Relaxed point defects in Be8Se3S5 (Cm)

Each is one defect in a periodic cell, named by the atoms that it adds and removes. Nearby atoms may have rearranged, and its site needn't be the most stable one. Unless it was free, the lattice is the bulk crystal's, which may come from another functional.

One S vacancy (Be48S29Se18, charge +2), relaxed in r2SCAN:
95
Lattice="0.0002 0 -11.5762 -12.1621 0 0.0002 -6.0811 10.5342 0.0001" pbc="T T T"
Be -3.013 1.813 -11.546
Be -15.16 5.201 -11.543
Be -9.081 5.33 -11.544
Be -9.093 8.719 -11.546
S -9.091 1.761 -9.443
S -3.035 1.772 -9.412
Se -12.176 3.514 -9.419
Se -6.076 3.515 -9.412
S -15.19 5.251 -9.409
S -9.109 5.282 -9.41
Se -12.158 7.019 -9.412
Se -6.093 7.02 -9.418
S -15.172 8.772 -9.444
S -9.117 8.76 -9.412
Se -12.167 10.533 -9.42
Se -6.1 10.533 -9.405
Be -10.062 0 -9.274
Be -10.074 3.527 -8.776
Be -16.154 7.008 -8.774
Be -3.978 0 -8.746
Be -7.135 1.756 -8.663
Be -1.097 1.781 -8.659
Be -3.988 3.515 -8.655
Be -10.069 7.019 -8.655
Be -13.217 8.781 -8.661
Be -7.179 8.756 -8.659
Be -13.243 5.273 -8.637
Be -7.162 5.265 -8.637
Se -4.045 0 -6.519
S -7.084 1.754 -6.53
S -1.066 1.779 -6.531
Se -10.133 3.481 -6.541
S -4.038 3.527 -6.517
S -13.192 5.262 -6.516
S -7.112 5.272 -6.516
S -10.119 7.005 -6.517
Se -16.217 7.055 -6.537
S -13.166 8.778 -6.528
S -7.146 8.756 -6.531
Be -12.24 3.516 -5.81
Be -6.047 3.545 -5.849
Be -12.128 6.987 -5.849
Be -6.162 7.016 -5.81
Be -12.212 10.533 -5.811
Be -0.565 0 -5.703
Be -3.058 1.834 -5.741
Be -3.002 5.197 -5.749
Be -9.083 5.336 -5.746
Be -9.138 8.698 -5.741
Be -8.809 2.133 -5.571
Be -14.893 8.401 -5.573
Se -6.09 -0.001 -3.621
Se -0.005 0 -3.638
S -9.087 1.763 -3.602
S -3.035 1.774 -3.619
Se -12.172 3.509 -3.62
Se -6.066 3.52 -3.622
S -3.028 5.247 -3.626
S -9.109 5.286 -3.623
Se -12.149 7.014 -3.621
Se -6.089 7.024 -3.621
S -15.169 8.769 -3.604
S -9.116 8.76 -3.619
Be -10.057 0 -2.912
Be -3.979 0.001 -2.945
Be -10.075 3.546 -2.934
Be -16.156 6.988 -2.934
Be -7.117 1.764 -2.823
Be -1.093 1.775 -2.833
Be -3.981 3.514 -2.845
Be -13.244 5.27 -2.838
Be -7.161 5.267 -2.838
Be -10.062 7.022 -2.846
Be -13.199 8.772 -2.823
Be -7.173 8.762 -2.834
S -10.113 -0.001 -0.762
Se -4.03 0 -0.733
S -7.091 1.761 -0.73
S -1.033 1.757 -0.732
Se -10.121 3.523 -0.733
S -4.03 3.514 -0.721
S -13.191 5.268 -0.731
S -7.111 5.267 -0.731
Se -16.202 7.01 -0.733
S -10.112 7.021 -0.722
S -13.171 8.773 -0.73
S -7.114 8.777 -0.732
Be -6.133 -0.001 -0.069
Be -0.024 -0.001 -0.108
Be -12.233 3.514 -0.07
Be -6.068 3.523 -0.072
Be -12.149 7.01 -0.071
Be -6.151 7.018 -0.069
Be -9.064 1.724 -0.029
Be -15.145 8.806 -0.029

One S vacancy (Be48S29Se18, charge -2), loosely relaxed in r2SCAN:
95
Lattice="0.0002 0 -11.5762 -12.1621 0 0.0002 -6.0811 10.5342 0.0001" pbc="T T T"
Be -9.076 5.373 -11.554
Be -2.994 1.823 -11.543
Be -15.151 5.209 -11.545
Be -9.088 8.758 -11.539
Be -15.185 8.861 -11.507
Be -8.964 2.077 -11.028
Se -12.032 0.017 -9.37
Se -6.228 0.072 -9.418
S -3.002 1.77 -9.416
Se -12.054 3.469 -9.446
Se -6.029 3.541 -9.421
S -15.119 5.21 -9.418
S -9.064 5.336 -9.445
Se -12.119 7.026 -9.42
Se -6.076 7.049 -9.423
S -15.188 8.681 -9.395
S -9.115 8.818 -9.412
Be -9.75 3.308 -9.083
Be -4.071 0.052 -8.774
Be -8.187 1.388 -8.777
Be -16.122 6.961 -8.76
Be -1.022 1.738 -8.661
Be -3.987 3.52 -8.685
Be -13.151 5.231 -8.668
Be -7.11 5.261 -8.69
Be -10.029 7.037 -8.672
Be -13.252 8.788 -8.661
Be -7.121 8.834 -8.652
Be -15.873 10.511 -8.528
S -7.223 1.731 -6.605
Se -10.078 3.44 -6.648
Se -4.077 0 -6.533
S -1.028 1.731 -6.524
S -4.048 3.489 -6.523
S -13.177 5.245 -6.54
S -7.111 5.256 -6.543
S -10.116 7.004 -6.525
Se -4.037 6.987 -6.519
S -13.212 8.761 -6.519
S -7.127 8.769 -6.519
S -16.236 10.463 -6.409
Be -6.223 0.034 -5.893
Be -6.141 3.447 -5.922
Be -12.178 3.482 -5.917
Be -12.165 7.017 -5.88
Be -6.155 7.002 -5.866
Be -3.013 1.802 -5.777
Be -3.009 5.175 -5.773
Be -9.092 5.263 -5.815
Be -9.107 8.716 -5.775
Be -6.083 10.497 -5.821
Be -9.11 1.65 -5.732
Be -15.187 8.807 -5.715
Se -12.158 3.505 -3.664
S -9.116 5.276 -3.653
Se -6.123 0.025 -3.631
S -9.129 1.735 -3.584
S -3.031 1.769 -3.63
Se -6.093 3.496 -3.64
S -3.027 5.242 -3.631
Se -12.161 7.029 -3.635
Se -6.097 7.026 -3.638
S -15.2 8.79 -3.576
S -9.12 8.771 -3.63
Se -6.079 10.531 -3.579
Be -4.009 0.01 -2.958
Be -10.057 3.509 -2.945
Be -3.997 3.507 -2.868
Be -13.231 5.261 -2.865
Be -7.162 5.264 -2.864
Be -16.146 7.016 -2.942
Be -10.067 7.024 -2.876
Be -7.201 1.777 -2.776
Be -1.077 1.761 -2.839
Be -13.245 8.789 -2.832
Be -7.168 8.784 -2.828
Be -10.066 0.015 -2.746
S -7.103 5.29 -0.755
Se -4.061 0.026 -0.734
S -7.143 1.823 -0.65
S -1.017 1.761 -0.728
S -4.013 3.522 -0.74
Se -10.109 3.561 -0.732
S -13.18 5.282 -0.748
Se -16.195 7.025 -0.729
S -10.111 7.064 -0.743
S -13.197 8.794 -0.726
S -7.108 8.802 -0.715
S -10.084 0.054 -0.624
Be -12.212 3.524 -0.067
Be -12.152 7.046 -0.074
Be -6.147 7.033 -0.062
Be -12.096 0.011 -0.022
Be -6.187 0.039 -0.024
Be -6.044 3.549 -0.014

One S vacancy (Be48S29Se18, charge +1, atomic moments summing to 0.3 μB), relaxed in r2SCAN:
95
Lattice="0.0002 0 -11.5762 -12.1621 0 0.0002 -6.0811 10.5342 0.0001" pbc="T T T"
Be -9.075 1.708 -11.572
Be -15.157 8.824 -11.572
Be -3.008 1.813 -11.546
Be -15.163 5.207 -11.544
Be -9.083 5.325 -11.544
Be -9.088 8.719 -11.546
Se -12.159 0 -9.392
S -9.101 1.745 -9.418
S -3.031 1.773 -9.411
Se -12.173 3.512 -9.423
Se -6.076 3.511 -9.412
S -15.192 5.253 -9.408
S -9.111 5.279 -9.408
Se -12.156 7.022 -9.412
Se -6.092 7.021 -9.424
S -15.182 8.787 -9.418
S -9.112 8.76 -9.412
Se -12.167 10.533 -9.427
Be -10.055 0 -8.942
Be -10.071 3.516 -8.754
Be -16.152 7.017 -8.755
Be -3.979 0 -8.746
Be -7.143 1.752 -8.648
Be -1.087 1.772 -8.648
Be -3.987 3.515 -8.648
Be -13.241 5.271 -8.637
Be -7.161 5.266 -8.636
Be -10.066 7.02 -8.648
Be -13.224 8.784 -8.646
Be -7.168 8.765 -8.649
Se -4.036 0.001 -6.522
S -7.1 1.747 -6.528
S -1.045 1.766 -6.526
Se -10.122 3.465 -6.529
S -4.039 3.526 -6.513
S -13.192 5.267 -6.52
S -7.113 5.266 -6.518
S -10.115 7.009 -6.512
Se -16.204 7.069 -6.53
S -13.182 8.784 -6.526
S -7.124 8.768 -6.528
Be -6.069 3.522 -5.855
Be -12.149 7.008 -5.854
Be -0.308 -0.001 -5.775
Be -12.231 3.514 -5.833
Be -15.166 5.22 -5.753
Be -9.088 5.315 -5.754
Be -6.15 7.017 -5.835
Be -12.216 10.532 -5.838
Be -8.965 1.838 -5.679
Be -3.034 1.828 -5.749
Be -15.048 8.695 -5.679
Be -9.111 8.708 -5.749
Se -12.154 0 -3.636
Se -6.087 -0.001 -3.632
S -9.101 1.741 -3.623
S -3.03 1.774 -3.622
Se -12.171 3.51 -3.629
Se -6.072 3.514 -3.624
S -15.192 5.252 -3.626
S -9.11 5.281 -3.626
Se -12.153 7.02 -3.624
Se -6.09 7.022 -3.631
S -15.183 8.793 -3.622
S -9.111 8.759 -3.622
Be -3.978 0.001 -2.953
Be -10.066 3.523 -2.952
Be -16.147 7.012 -2.952
Be -10.057 0.001 -2.878
Be -3.984 3.515 -2.854
Be -10.064 7.021 -2.854
Be -7.141 1.758 -2.843
Be -1.084 1.767 -2.844
Be -13.242 5.271 -2.846
Be -7.161 5.266 -2.845
Be -13.222 8.779 -2.842
Be -7.164 8.77 -2.845
S -10.114 0 -0.738
Se -4.031 0 -0.735
S -7.103 1.758 -0.736
S -1.029 1.753 -0.733
Se -10.117 3.514 -0.737
S -4.032 3.513 -0.722
S -13.191 5.268 -0.734
S -7.11 5.266 -0.732
Se -16.197 7.02 -0.737
S -10.113 7.021 -0.722
S -13.185 8.776 -0.734
S -7.11 8.781 -0.734
Be -6.14 -0.001 -0.073
Be -0.005 -0.001 -0.085
Be -12.229 3.512 -0.072
Be -6.074 3.515 -0.073
Be -12.155 7.017 -0.073
Be -6.147 7.021 -0.072

One S vacancy (Be48S29Se18, charge -3, atomic moments summing to 0.5 μB), loosely relaxed in r2SCAN:
95
Lattice="0.0002 0 -11.5762 -12.1621 0 0.0002 -6.0811 10.5342 0.0001" pbc="T T T"
Be -6.154 0.031 -11.563
Be -6.05 3.522 -11.572
Be -2.982 1.814 -11.525
Be -15.147 5.204 -11.53
Be -9.071 5.347 -11.533
Be -9.075 8.743 -11.527
Be -15.172 8.873 -11.488
Be -9.003 1.89 -11.356
Se -6.162 0.075 -9.403
S -3.01 1.76 -9.407
Se -12.093 3.482 -9.432
Se -6.079 3.475 -9.407
S -15.138 5.201 -9.408
S -9.073 5.33 -9.43
Se -12.126 7.021 -9.405
Se -6.066 7.03 -9.412
S -15.183 8.698 -9.384
S -9.102 8.787 -9.409
Se -18.165 10.524 -9.377
Be -8.911 1.556 -9.317
Be -9.858 3.369 -8.969
Be -4.076 0.013 -8.787
Be -16.103 6.974 -8.764
Be -1.033 1.738 -8.663
Be -4.033 3.505 -8.692
Be -13.176 5.237 -8.663
Be -7.113 5.225 -8.686
Be -10.032 7.028 -8.672
Be -13.228 8.833 -8.669
Be -7.131 8.805 -8.658
Be -15.997 10.518 -8.537
Se -10.089 3.492 -6.57
Se -4.045 0.002 -6.532
S -1.008 1.742 -6.523
S -7.125 1.752 -6.481
S -4.032 3.493 -6.517
S -13.176 5.26 -6.53
S -7.104 5.251 -6.532
Se -16.188 6.995 -6.518
S -10.108 7.022 -6.516
S -13.192 8.783 -6.512
S -7.109 8.769 -6.52
S -16.205 10.481 -6.407
Be -6.184 0.063 -5.854
Be -6.121 3.431 -5.868
Be -12.17 3.502 -5.884
Be -12.16 7.036 -5.877
Be -6.148 6.993 -5.869
Be -9.043 1.686 -5.759
Be -2.993 1.805 -5.779
Be -3.001 5.178 -5.771
Be -9.087 5.282 -5.786
Be -9.089 8.726 -5.772
Be -18.214 10.506 -5.832
Be -15.168 8.819 -5.722
Se -12.158 0.001 -3.591
S -9.11 1.739 -3.582
S -3.024 1.771 -3.622
Se -12.168 3.505 -3.646
Se -6.058 3.524 -3.608
S -15.176 5.248 -3.62
S -9.093 5.292 -3.632
Se -12.148 7.024 -3.622
Se -6.08 7.03 -3.632
S -15.177 8.789 -3.58
S -9.103 8.766 -3.62
Se -12.168 10.532 -3.61
Be -10.054 3.518 -2.954
Be -3.988 0.005 -2.94
Be -16.131 7.025 -2.936
Be -10.054 7.024 -2.856
Be -10.059 0.016 -2.782
Be -7.151 1.773 -2.806
Be -1.075 1.761 -2.83
Be -3.98 3.516 -2.841
Be -13.224 5.263 -2.847
Be -7.146 5.274 -2.835
Be -13.229 8.787 -2.808
Be -7.154 8.785 -2.826
Se -10.112 3.563 -0.764
S -10.091 0.04 -0.684
Se -4.027 0.015 -0.725
S -13.17 1.756 -0.721
S -7.077 1.797 -0.731
S -3.999 3.517 -0.72
S -13.176 5.282 -0.733
S -7.098 5.283 -0.734
Se -16.184 7.028 -0.719
S -10.106 7.054 -0.727
S -13.187 8.79 -0.708
S -7.096 8.788 -0.716
Be -12.198 3.517 -0.058
Be -12.149 7.043 -0.054
Be -12.094 0.004 -0.026
Be -6.137 7.02 -0.048

One Se vacancy (Be48S30Se17, charge +2), relaxed in r2SCAN:
95
Lattice="0.0002 0 -11.5762 -12.1621 0 0.0002 -6.0811 10.5342 0.0001" pbc="T T T"
Be -9.108 1.691 -11.568
Be -2.992 1.835 -11.565
Be -9.074 8.696 -11.564
Be -15.191 8.84 -11.569
Be -15.16 5.218 -11.542
Be -9.08 5.313 -11.543
S -9.114 1.714 -9.416
S -3.021 1.786 -9.419
Se -12.168 3.529 -9.429
Se -6.048 3.45 -9.424
S -15.188 5.249 -9.402
S -9.108 5.283 -9.403
Se -6.087 7.003 -9.428
Se -12.131 7.081 -9.423
S -9.102 8.746 -9.417
S -15.196 8.819 -9.418
Se -18.235 10.533 -9.404
Be -10.082 3.531 -8.734
Be -16.163 7.003 -8.734
Be -10.087 0 -8.599
Be -3.516 -0.001 -8.618
Be -1.042 1.777 -8.622
Be -3.967 3.521 -8.599
Be -13.238 5.27 -8.627
Be -7.157 5.263 -8.629
Be -10.049 7.012 -8.598
Be -7.123 8.758 -8.621
Be -7.384 2.105 -8.484
Be -13.466 8.428 -8.485
S -10.123 -0.001 -6.494
S -7.125 1.768 -6.511
S -1.031 1.755 -6.517
Se -10.12 3.512 -6.521
S -4.031 3.513 -6.495
S -13.19 5.272 -6.52
S -7.109 5.26 -6.523
Se -16.202 7.02 -6.521
S -10.112 7.019 -6.494
S -13.206 8.764 -6.512
S -7.112 8.777 -6.516
Se -10.118 10.533 -6.547
Be -12.235 10.532 -5.91
Be -12.231 3.512 -5.847
Be -6.062 3.54 -5.836
Be -12.143 6.992 -5.836
Be -6.15 7.018 -5.846
Be -6.088 10.533 -5.843
Be -9.122 1.698 -5.73
Be -2.996 1.828 -5.74
Be -15.162 5.216 -5.741
Be -9.08 5.314 -5.742
Be -9.077 8.703 -5.739
Be -15.204 8.832 -5.732
Se -6.093 -0.001 -3.661
S -9.124 1.738 -3.618
S -3.03 1.772 -3.62
Se -12.174 3.512 -3.634
Se -6.071 3.516 -3.619
S -15.19 5.25 -3.618
S -9.109 5.281 -3.619
Se -12.152 7.016 -3.618
Se -6.093 7.021 -3.634
S -15.206 8.793 -3.619
S -9.11 8.76 -3.618
Se -6.081 10.532 -3.618
Be -3.962 0 -2.976
Be -10.07 3.519 -2.957
Be -16.152 7.015 -2.957
Be -10.079 -0.001 -2.859
Be -7.178 1.779 -2.888
Be -1.073 1.759 -2.851
Be -3.98 3.516 -2.86
Be -10.06 7.017 -2.86
Be -13.259 8.757 -2.889
Be -13.243 5.262 -2.847
Be -7.162 5.274 -2.848
Be -7.154 8.776 -2.849
S -10.124 0 -0.72
Se -4.026 0 -0.71
S -7.123 1.769 -0.742
S -1.03 1.755 -0.732
Se -10.114 3.51 -0.734
S -4.029 3.517 -0.719
S -13.188 5.273 -0.729
S -7.108 5.259 -0.73
Se -16.196 7.022 -0.733
S -10.11 7.017 -0.719
S -13.204 8.765 -0.742
S -7.111 8.778 -0.73
Be -12.231 10.533 -0.658
Be -12.225 3.513 -0.076
Be -6.062 3.522 -0.099
Be -12.143 7.01 -0.098
Be -6.145 7.018 -0.075
Be -6.088 10.533 -0.071

One Se vacancy (Be48S30Se17, charge -2), loosely relaxed in r2SCAN:
95
Lattice="0.0002 0 -11.5762 -12.1621 0 0.0002 -6.0811 10.5342 0.0001" pbc="T T T"
Be -9.052 1.698 -11.51
Be -2.942 1.786 -11.521
Be -15.143 5.2 -11.534
Be -9.057 5.321 -11.534
Be -9.017 8.741 -11.527
Be -15.115 8.805 -11.507
Be -11.864 0.136 -9.57
S -9.141 1.754 -9.452
S -15.17 8.731 -9.456
S -3.015 1.723 -9.378
Se -12.174 3.298 -9.384
Se -6.067 3.55 -9.397
S -3.01 5.209 -9.407
S -9.081 5.309 -9.407
Se -12.109 6.968 -9.398
Se -6.092 7.223 -9.386
S -9.077 8.825 -9.391
Se -12.212 10.527 -9.422
Be -4.037 0.006 -8.756
Be -10.029 3.47 -8.791
Be -16.105 7.059 -8.794
Be -7.25 1.768 -8.675
Be -13.212 5.161 -8.652
Be -7.123 5.374 -8.654
Be -13.302 8.741 -8.677
Be -3.965 3.49 -8.647
Be -10.018 7.044 -8.65
Be -1.139 1.371 -8.456
Be -7.177 9.229 -8.539
S -10.141 -0.001 -6.475
Se -4.045 0.003 -6.515
S -7.124 1.757 -6.538
Se -10.11 3.512 -6.537
S -4.031 3.505 -6.505
S -13.184 5.258 -6.527
S -7.102 5.282 -6.526
Se -16.189 7.024 -6.539
S -10.099 7.031 -6.508
S -13.199 8.772 -6.535
S -7.109 8.816 -6.46
S -1.044 1.744 -6.413
Be -6.084 3.501 -5.874
Be -12.158 7.031 -5.875
Be -6.132 7.042 -5.866
Be -12.245 10.529 -5.874
Be -9.127 1.64 -5.772
Be -12.214 3.506 -5.85
Be -15.166 5.216 -5.763
Be -9.08 5.313 -5.764
Be -15.207 8.885 -5.775
Be -18.167 10.531 -5.781
Be -3.008 1.807 -5.716
Be -9.07 8.731 -5.736
Se -12.128 0.001 -3.555
S -9.085 1.758 -3.625
S -3.025 1.766 -3.592
Se -12.153 3.508 -3.623
Se -6.058 3.518 -3.623
S -15.168 5.238 -3.619
S -9.085 5.289 -3.617
Se -12.135 7.013 -3.624
Se -6.073 7.025 -3.634
S -15.161 8.768 -3.626
S -9.097 8.767 -3.605
Se -12.169 10.531 -3.637
Be -10.044 3.514 -2.943
Be -16.126 7.019 -2.949
Be -16.083 10.53 -2.851
Be -10.062 10.533 -2.941
Be -7.15 1.767 -2.842
Be -1.059 1.754 -2.805
Be -3.97 3.509 -2.839
Be -13.218 5.259 -2.828
Be -7.135 5.282 -2.83
Be -10.043 7.029 -2.846
Be -13.227 8.769 -2.842
Be -7.135 8.787 -2.812
S -16.057 10.521 -0.788
S -13.157 1.736 -0.723
S -7.065 1.77 -0.736
Se -10.099 3.518 -0.732
S -4 3.497 -0.707
S -13.158 5.253 -0.709
S -7.075 5.277 -0.711
Se -16.18 7.008 -0.738
S -10.07 7.032 -0.712
S -13.135 8.753 -0.736
S -7.066 8.792 -0.728
Se -10.091 10.533 -0.724
Be -6.047 3.512 -0.051
Be -12.114 7.007 -0.053
Be -12.208 10.528 -0.061
Be -12.211 3.455 -0.032
Be -6.123 7.065 -0.024
Be -18.026 10.501 -0.017

One Se vacancy (Be48S30Se17, charge +1, atomic moments summing to 0.3 μB), relaxed in r2SCAN:
95
Lattice="0.0002 0 -11.5762 -12.1621 0 0.0002 -6.0811 10.5342 0.0001" pbc="T T T"
Be -9.105 1.687 -11.546
Be -3.001 1.83 -11.549
Be -15.161 5.217 -11.54
Be -9.081 5.313 -11.541
Be -9.081 8.7 -11.548
Be -15.186 8.845 -11.547
S -9.095 1.71 -9.412
S -3.045 1.772 -9.413
Se -6.066 3.432 -9.413
Se -12.174 3.525 -9.421
S -15.187 5.254 -9.406
S -9.107 5.28 -9.406
Se -6.086 7.006 -9.422
Se -12.148 7.102 -9.413
S -15.176 8.825 -9.413
S -9.125 8.76 -9.412
Se -6.081 10.532 -9.408
Be -3.792 0 -8.684
Be -10.059 3.509 -8.74
Be -16.138 7.026 -8.74
Be -10.08 0.001 -8.628
Be -7.214 1.783 -8.59
Be -1.071 1.765 -8.629
Be -3.981 3.519 -8.625
Be -7.154 5.238 -8.634
Be -13.234 5.294 -8.635
Be -10.063 7.016 -8.623
Be -13.297 8.75 -8.589
Be -7.149 8.766 -8.63
S -10.124 -0.001 -6.505
S -7.112 1.746 -6.529
S -1.035 1.755 -6.519
Se -10.116 3.507 -6.524
S -4.032 3.514 -6.505
S -13.188 5.275 -6.524
S -7.108 5.257 -6.523
Se -16.197 7.025 -6.524
S -10.113 7.018 -6.503
S -13.193 8.786 -6.528
S -7.116 8.777 -6.52
Se -10.13 10.533 -6.54
Be -12.229 3.513 -5.853
Be -6.072 3.515 -5.856
Be -12.154 7.016 -5.856
Be -6.147 7.018 -5.854
Be -12.236 10.533 -5.87
Be -6.087 10.532 -5.853
Be -9.099 1.693 -5.751
Be -3.005 1.819 -5.752
Be -15.162 5.216 -5.75
Be -9.082 5.314 -5.75
Be -9.085 8.711 -5.751
Be -15.181 8.837 -5.752
Se -6.092 -0.001 -3.64
S -9.114 1.737 -3.622
S -3.033 1.768 -3.62
Se -12.174 3.511 -3.634
Se -6.076 3.509 -3.623
S -15.191 5.25 -3.62
S -9.11 5.282 -3.62
Se -12.157 7.022 -3.622
Se -6.092 7.02 -3.634
S -15.194 8.795 -3.623
S -9.113 8.764 -3.619
Se -6.08 10.533 -3.621
Be -3.979 -0.001 -2.96
Be -10.066 3.513 -2.958
Be -16.147 7.021 -2.958
Be -10.072 0 -2.863
Be -7.167 1.763 -2.866
Be -3.984 3.513 -2.862
Be -10.065 7.02 -2.861
Be -13.248 8.773 -2.866
Be -1.078 1.759 -2.85
Be -13.241 5.267 -2.848
Be -7.16 5.269 -2.848
Be -7.158 8.776 -2.849
S -10.124 0 -0.725
Se -4.039 -0.001 -0.698
S -7.117 1.758 -0.722
S -1.034 1.756 -0.73
Se -10.116 3.507 -0.733
S -4.03 3.516 -0.723
S -13.187 5.276 -0.728
S -7.106 5.257 -0.728
Se -16.195 7.027 -0.733
S -10.111 7.017 -0.722
S -13.198 8.776 -0.722
S -7.115 8.777 -0.73
Be -12.236 10.533 -0.369
Be -12.228 3.514 -0.066
Be -6.062 3.515 -0.074
Be -12.143 7.017 -0.074
Be -6.144 7.018 -0.067
Be -6.087 10.533 -0.069

One Se vacancy (Be48S30Se17, charge -3, atomic moments summing to 0.5 μB), relaxed in r2SCAN:
95
Lattice="0.0002 0 -11.5762 -12.1621 0 0.0002 -6.0811 10.5342 0.0001" pbc="T T T"
Be -18.103 10.527 -11.553
Be -9.068 1.7 -11.49
Be -2.934 1.795 -11.519
Be -15.145 5.21 -11.526
Be -9.064 5.321 -11.527
Be -9.015 8.736 -11.519
Be -15.149 8.832 -11.491
Be -12.071 0.004 -9.524
Se -6.102 0 -9.418
S -2.988 1.74 -9.392
S -9.115 1.78 -9.441
Se -12.172 3.451 -9.389
Se -6.042 3.51 -9.399
S -15.17 5.226 -9.405
S -9.089 5.306 -9.405
Se -12.118 7.021 -9.4
Se -6.094 7.083 -9.387
S -15.192 8.75 -9.443
S -9.066 8.794 -9.393
Be -3.978 0.001 -8.763
Be -10.038 3.48 -8.79
Be -16.119 7.054 -8.792
Be -7.23 1.766 -8.676
Be -3.938 3.479 -8.66
Be -13.2 5.231 -8.659
Be -7.119 5.303 -8.662
Be -10.017 7.054 -8.659
Be -13.309 8.768 -8.677
Be -1.017 1.476 -8.569
Be -7.092 9.061 -8.571
S -10.125 -0.001 -6.456
S -7.114 1.757 -6.526
S -1.027 1.757 -6.455
Se -10.105 3.512 -6.527
S -4.022 3.506 -6.506
S -13.18 5.272 -6.52
S -7.098 5.263 -6.522
Se -16.187 7.022 -6.529
S -10.101 7.029 -6.505
S -13.194 8.776 -6.527
S -7.105 8.777 -6.459
Se -10.109 10.533 -6.52
Be -12.217 3.505 -5.857
Be -6.077 3.498 -5.872
Be -12.157 7.035 -5.871
Be -6.135 7.027 -5.856
Be -12.231 10.533 -5.876
Be -9.122 1.643 -5.762
Be -15.161 5.219 -5.764
Be -9.079 5.311 -5.765
Be -15.204 8.887 -5.764
Be -18.183 10.533 -5.84
Be -2.981 1.811 -5.741
Be -9.059 8.72 -5.741
Se -12.141 -0.001 -3.584
Se -6.083 -0.001 -3.637
S -9.084 1.757 -3.614
S -3.022 1.768 -3.607
Se -12.151 3.515 -3.629
Se -6.055 3.513 -3.619
S -15.171 5.241 -3.615
S -9.09 5.29 -3.615
Se -12.137 7.018 -3.618
Se -6.07 7.017 -3.628
S -15.166 8.775 -3.614
S -9.102 8.763 -3.607
Be -3.975 0 -2.938
Be -10.045 3.513 -2.937
Be -16.126 7.021 -2.938
Be -10.024 0 -2.84
Be -7.149 1.76 -2.833
Be -1.059 1.757 -2.815
Be -3.964 3.504 -2.84
Be -13.217 5.259 -2.829
Be -7.136 5.276 -2.829
Be -10.044 7.029 -2.84
Be -13.231 8.776 -2.834
Be -7.141 8.779 -2.815
S -10.032 -0.001 -0.764
Se -4.012 -0.001 -0.724
S -13.157 1.746 -0.738
S -7.075 1.767 -0.73
Se -10.099 3.522 -0.732
S -4.001 3.501 -0.711
S -13.164 5.264 -0.716
S -7.083 5.269 -0.716
Se -16.181 7.012 -0.731
S -10.082 7.033 -0.71
S -13.155 8.766 -0.731
S -7.075 8.786 -0.738
Be -12.21 10.533 -0.052
Be -12.214 3.472 -0.017
Be -6.049 3.508 -0.049
Be -12.129 7.023 -0.049
Be -6.134 7.058 -0.016

One Be vacancy (Be47S30Se18, charge -1, atomic moments summing to 0.7 μB), relaxed in r2SCAN:
95
Lattice="0.0002 0 -11.5762 -12.1621 0 0.0002 -6.0811 10.5342 0.0001" pbc="T T T"
Be -9.09 1.725 -11.516
Be -3.004 1.809 -11.542
Be -3.012 5.206 -11.542
Be -9.091 5.327 -11.542
Be -9.079 8.727 -11.54
Be -15.162 8.8 -11.491
S -9.135 1.811 -9.457
Se -12.159 0.013 -9.435
S -3.02 1.754 -9.41
Se -12.169 3.527 -9.427
Se -6.081 3.489 -9.41
S -3.03 5.215 -9.414
S -9.106 5.312 -9.412
Se -12.143 7.033 -9.41
Se -6.078 7.005 -9.424
S -15.204 8.73 -9.445
S -9.081 8.783 -9.407
Se -12.193 10.527 -9.424
Be -10.039 3.509 -8.765
Be -16.097 7.028 -8.771
Be -13.316 8.773 -8.652
Be -10.078 10.532 -8.744
Be -7.239 1.727 -8.643
Be -1.045 1.758 -8.626
Be -3.977 3.493 -8.644
Be -13.237 5.27 -8.642
Be -7.156 5.261 -8.642
Be -10.053 7.033 -8.641
Be -7.104 8.767 -8.612
S -1.026 1.75 -6.51
S -7.135 1.75 -6.524
Se -10.117 3.509 -6.529
S -4.039 3.503 -6.511
S -13.197 5.27 -6.525
S -7.115 5.26 -6.524
Se -16.196 7.022 -6.528
S -10.117 7.026 -6.509
S -13.215 8.776 -6.524
S -7.103 8.78 -6.506
S -16.215 10.532 -6.456
Se -10.124 10.531 -6.521
Be -12.225 3.512 -5.868
Be -6.095 3.492 -5.871
Be -12.176 7.038 -5.87
Be -6.138 7.018 -5.865
Be -12.252 10.529 -5.871
Be -12.091 0.001 -5.833
Be -2.999 1.808 -5.76
Be -3.015 5.217 -5.764
Be -9.096 5.313 -5.764
Be -9.078 8.721 -5.759
Be -9.138 1.643 -5.749
Be -15.218 8.887 -5.75
Se -0.006 0 -3.591
S -9.115 1.745 -3.602
S -3.036 1.77 -3.62
Se -12.179 3.511 -3.641
Se -6.08 3.51 -3.629
S -3.034 5.244 -3.626
S -9.113 5.288 -3.625
Se -12.158 7.023 -3.628
Se -6.096 7.022 -3.638
S -15.196 8.787 -3.601
S -9.115 8.762 -3.619
Se -12.18 10.532 -3.642
Be -3.993 -0.001 -2.958
Be -10.068 3.513 -2.959
Be -16.147 7.02 -2.955
Be -3.991 3.51 -2.86
Be -13.244 5.267 -2.854
Be -7.162 5.27 -2.852
Be -10.071 7.024 -2.858
Be -7.168 1.756 -2.847
Be -1.081 1.757 -2.842
Be -13.249 8.777 -2.844
Be -7.161 8.781 -2.84
Be -16.148 10.533 -2.834
Se -4.04 0.001 -0.733
S -7.111 1.759 -0.739
S -1.033 1.763 -0.727
Se -10.127 3.529 -0.748
S -4.038 3.505 -0.723
S -13.198 5.275 -0.736
S -7.117 5.263 -0.735
Se -16.207 7.008 -0.745
S -10.114 7.031 -0.721
S -13.189 8.774 -0.737
S -7.109 8.778 -0.723
S -16.178 10.532 -0.714
Be -12.132 0.009 -0.074
Be -12.231 3.523 -0.066
Be -6.086 3.503 -0.067
Be -12.163 7.031 -0.065
Be -6.146 7.016 -0.062
Be -12.241 10.533 -0.061
